Relaxed point defects in CaCu3Ti4O12 (Im-3)

Each is one defect in a periodic cell, named by the atoms that it adds and removes. Nearby atoms may have rearranged, and its site needn't be the most stable one. Unless it was free, the lattice is the bulk crystal's, which may come from another functional.

One O vacancy (Ca4Cu12O47Ti16, net moment 0.7 μB), relaxed in PBEsol:
79
Lattice="0 7.3631 -7.3631 7.3631 0 -7.3631 -14.7262 -14.7262 14.7262" pbc="T T T"
Ti 5.541 5.545 -12.878
Ca 3.72 3.725 -10.994
O 4.996 5.903 -11.038
Cu 3.688 7.358 -11.045
O 5.907 3.672 -9.726
Ti 5.517 1.834 -9.194
Ti 1.85 5.512 -9.209
O 3.677 2.385 -8.829
O 3.681 5.003 -8.837
O 1.289 2.218 -7.36
Cu 3.644 3.736 -7.4
O 1.302 5.136 -7.357
O 2.216 0.011 -6.054
O 5.134 0.033 -6.061
Ti -1.773 1.832 -5.496
Ti 1.773 1.832 -5.496
O 0 -1.324 -5.11
O 0 1.272 -5.097
O -1.418 3.701 -4.984
O -2.381 -1.46 -3.683
O 2.381 -1.46 -3.683
Cu 0 -0.033 -3.652
O -2.386 1.462 -3.686
Ca -3.72 -3.638 -3.631
O -1.454 -3.684 -2.389
O 1.454 -3.684 -2.389
O 0 -1.308 -2.213
O 0 1.295 -2.228
Ti -5.517 -5.529 -1.831
Ti -1.829 -5.522 -1.837
Ti 1.829 -5.522 -1.837
Ti -1.85 -1.851 -1.846
O -3.677 -4.978 -1.465
O -3.681 -2.36 -1.473
O -5.146 0.005 -1.3
O -2.232 0 -1.306
Ca 0 -0.043 -0.077
O -6.087 -5.176 0.043
O -1.289 -5.145 0.003
Cu -7.363 -3.697 0.029
Cu 0 -3.679 -0.001
Cu -3.644 -3.627 -0.037
O -6.053 -2.246 0.023
O -1.302 -2.227 0.006
Cu -3.692 -0.012 -0.008
O -2.216 -7.352 1.309
O -5.134 -7.33 1.302
O -3.61 -4.918 1.42
O -3.665 -2.343 1.459
Ti -5.541 -9.181 1.849
Ti -5.277 -5.471 1.784
Ti -5.518 -1.847 1.839
O -7.363 -8.468 2.183
O -8.809 -3.737 2.364
O -5.917 -3.737 2.364
O -9.722 -5.918 3.637
O -5.004 -5.918 3.637
Cu -7.363 -11.03 3.709
O -4.996 -8.824 3.688
Cu -3.688 -7.369 3.682
Cu -7.363 -7.289 3.65
Cu -7.363 -3.717 3.667
O -5.907 -11.054 5
O -7.363 -6.036 5.098
O -7.363 -8.701 5.208
Ti -9.172 -9.194 5.522
Ti -5.554 -9.194 5.522
O -12.495 -7.364 6.057
O -9.58 -7.358 6.063
O -8.639 -12.539 7.406
O -8.673 -9.609 7.387
Cu -11.034 -7.375 7.356
Ca -7.363 -7.39 7.351
O -11.116 -12.281 8.783
O -11.061 -9.706 8.822
Ti -9.449 -12.834 9.147
Ti -9.208 -9.21 9.202
O -13.308 -11.025 9.743
O -12.34 -13.264 11.04
